Relaxed structures: C2/m In2Si2O7(010) on I-42d CuAlS2(101)

2 cells of In2Si2O7(010) on 2 of CuAlS2(101), with [100] along [11-1]; the film is strained by +4.9% and −3.4% in the plane and −0.9% along its normal. The learned potential PET-MAD placed the film on the substrate, for up to three pairs of terminations. DFT then relaxed up to 6 Å on each side of the interface, with the rest of the substrate held and the rest of the film rigid, and the same atoms of each slab alone.

The interface (16 Al, 16 Cu, 20 In, 70 O, 32 S and 20 Si atoms), relaxed in r2SCAN+rVV10:
174
Lattice="-2.6386 5.8518 0 -7.9158 -5.8518 0 0 0 53.76" pbc="T T F"
S -9.568 -1.872 7.15
S -4.291 -1.872 7.15
Cu -8.013 -3.168 7.759
Cu -5.374 2.683 7.759
Cu -8.242 -0.597 8.388
Cu -2.965 -0.597 8.388
S -6.486 -4.327 8.688
S -3.848 1.525 8.688
Al -5.192 -2.464 9.092
Al -2.554 3.387 9.092
S -6.527 -0.74 9.806
S -1.249 -0.739 9.806
Al -7.925 -4.789 10.387
Al -5.286 1.062 10.387
S -6.608 2.801 10.945
S -1.331 2.801 10.945
Cu -7.917 -1.281 11.549
Cu -2.64 -1.281 11.549
S -9.27 0.474 12.144
S -3.993 0.474 12.144
Cu -5.277 -3.618 12.732
Cu -2.639 2.234 12.732
S -6.596 -1.842 13.352
S -3.958 4.01 13.352
Al -5.277 -0.097 13.91
Al -2.639 5.755 13.91
S -6.562 1.663 14.499
S -1.285 1.663 14.499
Al -7.916 -2.428 15.088
Al -5.277 3.424 15.088
S -9.235 -0.683 15.645
S -3.958 -0.683 15.645
Cu -7.916 1.093 16.265
Cu -2.639 1.093 16.265
S -6.631 -2.999 16.854
S -3.993 2.853 16.854
Cu -5.277 -1.238 17.443
Cu -2.639 4.614 17.443
S -6.597 0.538 18.062
S -1.319 0.538 18.062
Al -7.916 -3.569 18.62
Al -5.277 2.283 18.62
S -9.2 -1.809 19.209
S -3.923 -1.809 19.209
Al -7.894 -0.053 19.778
Al -2.584 -0.059 19.861
S -6.625 -4.197 20.36
S -3.965 1.687 20.384
Cu -5.584 -2.258 20.576
Cu -2.766 3.604 20.964
S -6.564 -0.544 21.6
S -1.605 -0.705 21.688
Cu -8.142 -4.829 21.951
Cu -4.748 0.703 22.286
S -1.39 2.856 22.695
Al -8.12 -1.139 23.115
S -9.253 0.738 23.643
S -3.786 0.75 24.392
S -6.58 2.796 24.495
Al -2.366 2.507 24.736
S -3.392 4.517 24.718
Al -6.086 -3.555 25.099
S -7.197 -1.604 25.075
Al -2.953 -1.182 25.302
In -9.337 -0.77 26.336
In -5.341 1.693 26.407
O -1.764 2.434 26.415
O -6.276 -4.412 26.644
O -2.715 -1.63 26.948
O -5.4 -0.292 26.887
Si -2.288 2.048 27.935
O -7.899 -0.677 28.004
O -3.924 2.17 27.962
O -2.788 4.688 27.973
Si -5.707 -3.941 28.14
Si -6.256 -0.815 28.136
O -6.729 1.846 28.082
Si -1.784 -1.079 28.154
O -2.021 0.501 28.249
O -6.077 -2.403 28.328
O -1.468 2.756 29.175
O -6.511 -4.673 29.351
O -2.385 -1.729 29.528
O -5.62 -0.177 29.521
In -9.294 -0.973 29.638
In -5.303 1.974 29.685
In -8.004 -3.891 30.64
In -4.027 -0.974 30.667
O -3.792 1.22 30.931
O -6.853 2.696 30.946
O -7.828 -1.722 30.964
O -2.875 5.624 30.951
O -6.561 -3.68 32.286
O -5.444 -1.187 32.288
Si -7.078 -1.091 32.287
O -2.604 -0.754 32.286
O -7.321 0.494 32.286
O -1.486 1.739 32.288
Si -3.12 1.834 32.287
Si -7.567 2.08 32.287
O -3.363 3.42 32.286
Si -3.609 5.006 32.287
O -7.797 -1.707 33.63
O -3.839 1.219 33.63
O -6.847 2.696 33.63
O -2.889 5.622 33.63
In -7.981 -3.894 33.917
In -4.023 -0.968 33.917
In -9.301 -0.969 34.927
In -5.343 1.957 34.927
O -6.48 -4.633 35.216
O -2.522 -1.707 35.216
O -5.527 -0.23 35.214
O -1.569 2.695 35.214
Si -5.758 -4.017 36.557
O -6.002 -2.431 36.556
Si -1.8 -1.091 36.557
O -7.881 -0.754 36.556
Si -6.247 -0.845 36.557
O -2.044 0.494 36.556
O -6.763 1.739 36.558
Si -2.289 2.08 36.557
O -3.923 2.172 36.556
O -2.805 4.665 36.558
O -6.478 -4.632 37.901
O -2.52 -1.706 37.901
O -5.528 -0.23 37.9
O -1.57 2.696 37.9
In -9.3 -0.968 38.188
In -5.343 1.958 38.188
In -7.982 -3.895 39.197
In -4.024 -0.969 39.197
O -7.799 -1.707 39.487
O -3.841 1.218 39.487
O -6.846 2.695 39.485
O -2.888 5.621 39.485
O -6.561 -3.68 40.827
O -5.444 -1.187 40.829
Si -7.078 -1.091 40.828
O -2.604 -0.754 40.827
O -7.321 0.494 40.827
O -1.486 1.739 40.829
Si -3.12 1.834 40.828
Si -7.567 2.08 40.828
O -3.363 3.42 40.827
Si -3.609 5.006 40.828
O -7.811 -1.719 42.151
O -3.853 1.207 42.151
O -6.834 2.709 42.151
O -2.876 5.635 42.151
In -7.982 -3.893 42.483
In -4.025 -0.968 42.483
In -9.301 -0.968 43.413
In -5.343 1.958 43.413
O -6.566 -4.579 43.885
O -2.608 -1.653 43.885
O -5.44 -0.286 43.888
O -1.482 2.64 43.888
O -7.826 -0.833 44.965
O -6.82 1.82 44.963
O -3.868 2.093 44.965
O -2.862 4.746 44.963
Si -5.803 -4.018 45.235
Si -1.845 -1.092 45.235
Si -6.203 -0.847 45.237
Si -2.245 2.079 45.237
O -6.005 -2.433 45.516
O -2.047 0.493 45.516
In -9.303 -0.968 46.454
In -5.345 1.958 46.454
O -5.715 -0.037 46.582
O -8.925 1.027 46.584
O -1.758 2.888 46.582
O -4.967 3.953 46.584

The strained slab of C2/m In2Si2O7(010) alone (20 In, 70 O and 20 Si atoms), relaxed in r2SCAN+rVV10:
110
Lattice="-2.6386 5.8518 0 -7.9158 -5.8518 0 0 0 33.6" pbc="T T F"
O -5.704 -0.068 6.777
O -8.915 1.007 6.776
O -1.746 2.857 6.776
O -4.957 3.934 6.776
In -9.289 -0.994 6.896
In -5.331 1.933 6.896
O -5.99 -2.456 7.854
O -2.032 0.47 7.854
Si -5.787 -4.042 8.124
Si -1.83 -1.116 8.124
Si -6.193 -0.871 8.124
Si -2.235 2.055 8.124
O -7.819 -0.86 8.391
O -6.8 1.799 8.391
O -3.861 2.065 8.391
O -2.843 4.726 8.391
O -6.543 -4.601 9.481
O -2.585 -1.675 9.481
O -5.438 -0.311 9.482
O -1.48 2.614 9.482
In -9.288 -0.994 9.944
In -5.33 1.933 9.944
In -7.969 -3.92 10.87
In -4.012 -0.994 10.87
O -7.799 -1.745 11.207
O -3.841 1.181 11.207
O -6.82 2.684 11.206
O -2.862 5.609 11.206
O -6.549 -3.705 12.528
O -5.431 -1.212 12.53
Si -7.065 -1.116 12.529
O -2.591 -0.779 12.528
O -7.309 0.47 12.528
O -1.473 1.714 12.53
Si -3.107 1.81 12.529
Si -7.554 2.056 12.529
O -3.351 3.396 12.528
Si -3.596 4.982 12.529
O -7.784 -1.731 13.872
O -3.826 1.195 13.872
O -6.834 2.671 13.872
O -2.876 5.597 13.872
In -7.968 -3.919 14.16
In -4.01 -0.993 14.16
In -9.288 -0.994 15.169
In -5.33 1.932 15.169
O -6.467 -4.658 15.459
O -2.509 -1.732 15.459
O -5.514 -0.255 15.456
O -1.556 2.671 15.456
Si -5.746 -4.042 16.8
O -5.989 -2.456 16.799
Si -1.788 -1.116 16.8
Si -6.234 -0.87 16.799
O -7.868 -0.779 16.799
O -2.031 0.47 16.799
O -6.75 1.714 16.8
O -3.91 2.147 16.799
Si -2.277 2.056 16.799
O -2.792 4.64 16.8
O -6.465 -4.657 18.143
O -2.507 -1.731 18.143
O -5.515 -0.255 18.142
O -1.557 2.671 18.142
In -9.288 -0.993 18.43
In -5.33 1.933 18.43
In -7.969 -3.919 19.439
In -4.011 -0.993 19.439
O -7.787 -1.732 19.729
O -3.829 1.194 19.729
O -6.833 2.671 19.727
O -2.875 5.597 19.727
O -6.549 -3.705 21.069
O -5.431 -1.212 21.071
Si -7.065 -1.116 21.07
O -2.591 -0.779 21.069
O -7.309 0.47 21.069
O -1.473 1.714 21.071
Si -3.107 1.81 21.07
Si -7.554 2.056 21.07
O -3.351 3.396 21.069
Si -3.596 4.982 21.07
O -7.798 -1.743 22.393
O -3.841 1.183 22.393
O -6.821 2.684 22.393
O -2.863 5.61 22.393
In -7.97 -3.918 22.725
In -4.012 -0.992 22.725
In -9.288 -0.993 23.654
In -5.33 1.933 23.654
O -6.553 -4.603 24.127
O -2.595 -1.677 24.127
O -5.427 -0.31 24.13
O -1.469 2.616 24.13
O -7.813 -0.858 25.207
O -6.807 1.796 25.205
O -3.855 2.068 25.207
O -2.849 4.722 25.205
Si -5.79 -4.043 25.477
Si -1.832 -1.117 25.477
Si -6.19 -0.871 25.479
Si -2.232 2.054 25.479
O -5.992 -2.457 25.758
O -2.034 0.469 25.758
In -9.29 -0.992 26.696
In -5.332 1.934 26.696
O -5.703 -0.062 26.824
O -8.912 1.002 26.826
O -1.745 2.864 26.824
O -4.955 3.928 26.826

The interface (16 Al, 16 Cu, 20 In, 70 O, 32 S and 20 Si atoms), relaxed in r2SCAN+rVV10:
174
Lattice="-2.6386 5.8518 0 -7.9158 -5.8518 0 0 0 53.76" pbc="T T F"
S -6.588 -4.226 7.05
S -3.95 1.626 7.05
S -6.609 -0.674 7.982
S -1.332 -0.674 7.982
Al -5.691 -2.648 8.209
Al -3.052 3.203 8.209
Al -7.905 -4.879 8.688
Al -5.266 0.973 8.688
S -9.143 -3.061 9.392
S -6.504 2.791 9.392
Cu -7.759 -1.277 9.851
Cu -2.482 -1.278 9.851
S -9.264 0.417 10.505
S -3.987 0.417 10.505
Cu -5.319 -3.644 11.054
Cu -2.68 2.208 11.054
S -6.584 -1.848 11.731
S -3.945 4.004 11.731
Al -5.277 -0.097 12.279
Al -2.639 5.755 12.279
S -6.562 1.663 12.868
S -1.285 1.663 12.868
Al -7.916 -2.428 13.457
Al -5.277 3.424 13.457
S -9.235 -0.683 14.014
S -3.958 -0.683 14.014
Cu -7.916 1.093 14.634
Cu -2.639 1.093 14.634
S -6.631 -2.999 15.223
S -3.993 2.853 15.223
Cu -5.277 -1.238 15.812
Cu -2.639 4.614 15.812
S -6.597 0.538 16.432
S -1.319 0.538 16.432
Al -7.916 -3.569 16.989
Al -5.277 2.283 16.989
S -9.2 -1.809 17.578
S -3.923 -1.809 17.578
Al -7.916 -0.048 18.167
Al -2.639 -0.048 18.167
S -6.596 -4.156 18.725
S -3.958 1.696 18.725
Cu -5.277 -2.38 19.344
Cu -2.639 3.472 19.344
S -6.631 -0.653 19.937
S -1.337 -0.614 19.921
Cu -7.895 -4.723 20.533
Cu -5.267 1.1 20.532
S -9.218 -2.949 21.1
S -6.604 2.898 21.138
Al -7.915 -1.201 21.723
Al -2.659 -1.208 21.655
S -8.994 0.707 22.186
S -4.022 0.423 22.336
Al -2.675 2.127 22.724
Al -5.257 -3.306 22.964
Cu -0.1 -0.023 23.318
S -3.845 3.962 23.288
S -6.729 -1.678 23.596
S -1.273 1.503 24.375
S -6.726 2.242 24.83
Cu -5.037 3.563 25.061
Cu -8.03 -2.455 25.227
Cu -6.912 0.342 26.222
In -5.515 -2.511 26.588
O -5.197 -0.34 26.717
In -1.631 0.701 26.652
O -4.513 4.386 26.742
O -9.031 -2.928 26.837
O -8.534 1.142 26.886
O -4.858 2.019 27.829
Si -4.649 0.433 28.06
Si -5.09 3.602 28.065
O -8.118 -5.173 28.218
O -4.083 -2.214 28.206
O -3.014 0.408 28.211
O -6.875 -2.516 28.257
Si -8.506 -2.442 28.295
Si -9.124 0.641 28.31
O -8.809 -0.902 28.61
O -5.388 -0.099 29.427
O -4.337 4.138 29.428
O -1.36 2.646 29.53
O -8.405 1.371 29.596
In -5.469 -2.313 29.84
In -1.59 0.48 29.843
In -6.864 0.561 30.803
In -2.858 3.451 30.798
O -6.996 -1.623 31.124
O -3.072 1.273 31.102
O -6.629 2.738 31.101
O -2.713 5.633 31.124
O -7.492 -3.847 32.444
Si -7.737 -2.261 32.445
O -9.371 -2.17 32.444
O -3.534 -0.921 32.444
O -8.253 0.324 32.446
Si -9.887 0.419 32.445
Si -3.779 0.665 32.445
O -5.413 0.756 32.444
O -4.295 3.249 32.446
Si -5.929 3.345 32.445
O -7.018 -1.645 33.788
O -3.06 1.281 33.788
O -6.648 2.73 33.788
O -2.69 5.656 33.788
In -6.832 0.542 34.076
In -2.875 3.468 34.076
In -5.514 -2.384 35.085
In -1.556 0.542 35.085
O -5.331 -0.197 35.375
O -8.336 1.28 35.373
O -1.373 2.729 35.375
O -4.378 4.206 35.373
O -8.051 -5.095 36.715
O -6.934 -2.602 36.716
Si -8.568 -2.507 36.716
O -4.093 -2.169 36.715
O -8.811 -0.921 36.715
O -2.976 0.324 36.716
Si -4.61 0.419 36.716
Si -9.056 0.665 36.716
O -4.853 2.005 36.715
Si -5.098 3.591 36.716
O -5.329 -0.196 38.059
O -8.337 1.281 38.059
O -1.371 2.73 38.059
O -4.379 4.206 38.059
In -5.513 -2.384 38.346
In -1.555 0.542 38.346
In -6.833 0.542 39.355
In -2.875 3.468 39.355
O -7.017 -1.646 39.643
O -3.059 1.28 39.643
O -6.651 2.729 39.645
O -2.693 5.655 39.645
O -7.492 -3.847 40.985
Si -7.737 -2.261 40.986
O -9.371 -2.17 40.985
O -3.534 -0.921 40.985
O -8.253 0.324 40.987
Si -9.887 0.419 40.986
Si -3.779 0.665 40.986
O -5.413 0.756 40.985
O -4.295 3.249 40.987
Si -5.929 3.345 40.986
O -7.004 -1.633 42.309
O -3.046 1.293 42.309
O -6.662 2.718 42.31
O -2.705 5.644 42.31
In -6.834 0.543 42.642
In -2.876 3.469 42.642
In -5.514 -2.383 43.571
In -1.556 0.543 43.571
O -5.417 -0.142 44.043
O -8.249 1.225 44.046
O -1.459 2.784 44.043
O -4.291 4.151 44.046
O -7.996 -5.174 45.123
O -6.99 -2.521 45.121
O -4.038 -2.248 45.123
O -3.033 0.405 45.121
Si -8.612 -2.508 45.393
Si -4.654 0.418 45.393
Si -9.012 0.664 45.395
Si -5.054 3.59 45.395
O -8.814 -0.922 45.674
O -4.856 2.004 45.674
In -5.516 -2.383 46.612
In -1.558 0.543 46.612
O -5.138 -0.389 46.742
O -8.525 1.473 46.74
O -1.18 2.537 46.742
O -4.567 4.399 46.74
